Relaxed surfaces of Zn3TeSe2 (Cc)

Miller indices refer to the conventional cell with roughly a = 7.2 Å, b = 12.5 Å, c = 7.2 Å, beta = 109.4°. A slab's termination, or an adsorbate's site, needn't be the most stable one. Unless it was free, the lattice is the bulk crystal's, which may come from another functional.

A (13-3) slab (20 Se, 10 Te and 30 Zn atoms), relaxed in r2SCAN+rVV10 with the first 12 atoms held:
60
Lattice="12.2771 0 0 -4.0959 11.577 0 0 0 22.6641" pbc="T T F"
Zn 0.585 6.37 11.221
Zn 0.573 0.505 11.32
Zn 4.6 0.72 11.306
Zn 8.883 0.74 11.333
Se -1.452 4.997 11.317
Te 6.724 4.986 11.306
Zn 4.61 6.524 11.317
Se -1.447 10.795 11.324
Te 2.655 10.81 11.331
Se 6.7 10.757 11.302
Se 2.66 5.039 11.352
Zn 8.879 6.468 11.443
Te 2.633 10.716 6.919
Te 2.659 4.932 6.959
Se 6.731 4.843 7.097
Se -1.48 4.887 7.124
Se -1.42 10.674 7.141
Se 6.708 10.669 7.133
Zn 0.6 0.122 7.69
Zn 8.752 5.937 7.699
Zn 0.492 6.087 7.726
Zn 4.611 0.334 7.751
Zn 8.858 0.314 7.755
Zn 4.804 6.09 7.758
Zn 6.739 3.49 9.122
Zn 2.629 9.3 9.129
Zn 10.739 3.653 9.218
Zn -1.343 9.438 9.236
Zn 6.627 9.42 9.217
Te 0.597 2.135 9.272
Se 4.675 2.15 9.31
Se 8.798 2.143 9.304
Zn 2.732 3.677 9.266
Se 0.594 7.9 9.287
Se 4.669 7.925 9.298
Te 8.788 7.944 9.287
Se 4.672 2.132 13.326
Se 8.784 2.156 13.331
Se 4.684 7.932 13.334
Te 0.6 2.118 13.389
Zn 2.729 3.648 13.424
Zn 10.75 3.649 13.42
Te 0.596 7.888 13.366
Se 8.786 7.976 13.366
Zn 6.711 9.345 13.377
Zn -1.502 9.446 13.418
Zn 6.715 3.502 13.489
Zn 2.719 9.401 13.562
Zn 4.677 0.266 14.835
Zn 8.731 0.33 14.883
Zn 4.631 6.103 14.883
Zn 8.841 6.132 14.901
Zn 0.67 0.177 15.047
Zn 0.588 5.889 14.958
Se -1.494 4.887 15.509
Se 2.675 4.89 15.513
Se -1.376 10.666 15.52
Se 2.62 10.81 15.536
Te 6.739 4.898 15.716
Te 6.676 10.577 15.7
